Relaxed structures: I4/m Nb5Se4(100) on F-43m InP(110)

2 cells of Nb5Se4(100) on 3 of InP(110), with [001] along [1-1-2]; the film is strained by +4.7% and +2.9% in the plane and −4.0% along its normal. The learned potential PET-MAD placed the film on the substrate, for up to three pairs of terminations. DFT then relaxed up to 6 Å on each side of the interface, with the rest of the substrate held and the rest of the film rigid, and the same atoms of each slab alone.

The interface (33 In, 30 Nb, 33 P and 24 Se atoms), relaxed in r2SCAN+rVV10:
120
Lattice="4.162 5.886 0 -8.3241 5.886 0 0 0 51.2" pbc="T T F"
P -2.083 4.235 6.775
P 2.079 4.235 6.775
P -2.083 10.121 6.775
In -4.165 5.468 7.436
In -0.003 5.468 7.436
In -4.165 11.354 7.436
In -2.078 2.93 8.995
In -6.24 8.816 8.995
In -2.078 8.816 8.995
P 0.002 1.466 9.095
P -4.16 7.352 9.095
P 0.002 7.352 9.095
P -2.08 4.383 11.129
P 2.082 4.383 11.129
P -2.08 10.269 11.129
In -4.16 5.865 11.189
In 0.002 5.865 11.189
In -4.16 11.752 11.189
P 0 1.472 13.235
In -2.081 2.943 13.235
In 2.081 2.943 13.235
P -4.162 7.357 13.235
P 0 7.357 13.235
In -2.081 8.829 13.235
In 0 0 15.316
P -6.243 4.414 15.316
P -2.081 4.415 15.316
P 2.081 4.415 15.316
In -4.162 5.886 15.316
In 0 5.886 15.316
P 0 1.472 17.397
In -2.081 2.943 17.397
In 2.081 2.943 17.397
P -4.162 7.357 17.397
P 0 7.357 17.397
In -2.081 8.829 17.397
In 0 0 19.478
P -6.243 4.414 19.478
P -2.081 4.415 19.478
P 2.081 4.415 19.478
In -4.162 5.886 19.478
In 0 5.886 19.478
P 0 1.472 21.559
In -2.081 2.943 21.559
In 2.081 2.943 21.559
P -4.162 7.357 21.559
P 0 7.357 21.559
In -2.081 8.829 21.559
In 0.036 5.823 23.571
In -4.144 11.754 23.574
P -2.086 4.414 23.665
P 2.121 4.365 23.695
In -4.182 5.907 23.7
P -2.083 10.273 23.658
P 0.052 7.455 25.529
P 0.003 1.503 25.622
In -2.131 8.703 25.699
In -6.177 8.768 25.824
In -2.05 3.051 25.855
P -4.165 7.207 25.907
In -3.942 11.299 27.156
In -0.221 5.753 27.284
P 1.939 4.634 27.892
P -1.865 9.977 27.857
P -1.916 4.19 28.126
In -4.031 5.729 28.162
Se -7.099 6.797 29.284
Se -4.435 8.995 29.437
Nb 1.264 3.359 30.147
Nb 3.067 5.719 30.219
Nb -2.533 10.294 30.644
Nb -4.872 6.885 30.775
Se 0.597 5.672 31.226
Se -1.127 2.436 31.285
Nb -7.344 6.751 31.931
Nb -5.04 9.58 31.995
Se -4.845 4.938 32.431
Se -2.824 7.986 32.367
Nb 0.668 3.652 33.017
Nb 2.516 6.184 33.03
Nb -5.211 7.308 33.76
Nb -2.99 10.468 33.764
Se -1.491 4.864 33.952
Se 0.585 7.784 33.966
Se 0.585 1.182 34.586
Se 2.77 4.039 34.678
Nb -4.015 4.431 34.796
Nb -1.964 7.386 34.8
Nb -1.437 2.602 35.474
Nb 0.644 5.545 35.474
Se -4.243 6.798 36.114
Se -2.162 9.741 36.114
Nb -1.973 5.19 36.684
Nb 0.108 8.133 36.684
Se 0.29 3.583 37.254
Se 2.371 6.526 37.254
Nb -4.595 4.84 37.893
Nb -2.514 7.783 37.893
Nb -2.005 3.002 38.56
Nb 0.076 5.945 38.56
Se -6.722 6.333 38.601
Se -4.641 9.276 38.601
Se -2.453 5.527 39.406
Se -0.372 8.47 39.406
Nb 1.148 2.979 39.578
Nb 3.229 5.922 39.578
Nb -4.56 7.015 40.126
Nb -2.479 9.958 40.126
Se -1.071 2.336 40.996
Se 1.01 5.279 40.996
Nb -7.151 6.645 41.28
Nb -5.07 9.588 41.28
Se -5.025 5.135 42.033
Se -2.944 8.078 42.033
Nb 0.882 3.165 42.708
Nb 2.963 6.108 42.708
Nb -5.393 7.602 43.188
Nb -3.312 10.545 43.188
Se 0.628 1.138 44.506
Se 2.709 4.081 44.506

The strained slab of I4/m Nb5Se4(100) alone (30 Nb and 24 Se atoms), relaxed in r2SCAN+rVV10:
54
Lattice="4.162 5.886 0 -8.3241 5.886 0 0 0 28.8" pbc="T T F"
Se -4.465 9.13 6.492
Se -6.581 6.211 6.832
Nb 1.609 2.867 7.911
Nb 3.463 5.489 7.912
Nb -4.662 7.294 8.436
Nb -2.801 9.927 8.437
Se -0.926 2.212 8.879
Se 1.073 5.213 9.114
Nb -7.109 6.586 9.653
Nb -5.088 9.57 9.891
Se -4.845 4.984 10.04
Se -2.832 7.975 10.253
Nb 0.591 3.201 10.912
Nb 2.809 6.338 10.911
Nb -5.146 7.216 11.556
Nb -2.888 10.409 11.556
Se -1.431 4.752 11.712
Se 0.674 7.729 11.712
Se 0.7 1.062 12.504
Se 2.795 3.995 12.512
Nb -4.001 4.389 12.543
Nb -1.851 7.284 12.592
Nb -1.368 2.525 13.253
Nb 0.713 5.468 13.253
Se -4.173 6.721 13.893
Se -2.092 9.664 13.893
Nb -1.904 5.113 14.463
Nb 0.177 8.056 14.463
Se 0.359 3.506 15.034
Se 2.44 6.449 15.034
Nb -4.525 4.763 15.673
Nb -2.444 7.706 15.673
Nb -1.935 2.925 16.339
Nb 0.146 5.868 16.339
Se -6.653 6.256 16.38
Se -4.572 9.199 16.38
Se -2.384 5.45 17.186
Se -0.303 8.393 17.186
Nb 1.218 2.902 17.357
Nb 3.299 5.845 17.357
Nb -4.49 6.938 17.905
Nb -2.409 9.881 17.905
Se -1.001 2.259 18.775
Se 1.08 5.202 18.775
Nb -7.082 6.568 19.059
Nb -5.001 9.511 19.059
Se -4.955 5.058 19.812
Se -2.874 8.001 19.812
Nb 0.951 3.088 20.487
Nb 3.032 6.031 20.487
Nb -5.323 7.525 20.967
Nb -3.242 10.468 20.967
Se 0.698 1.061 22.286
Se 2.779 4.004 22.286
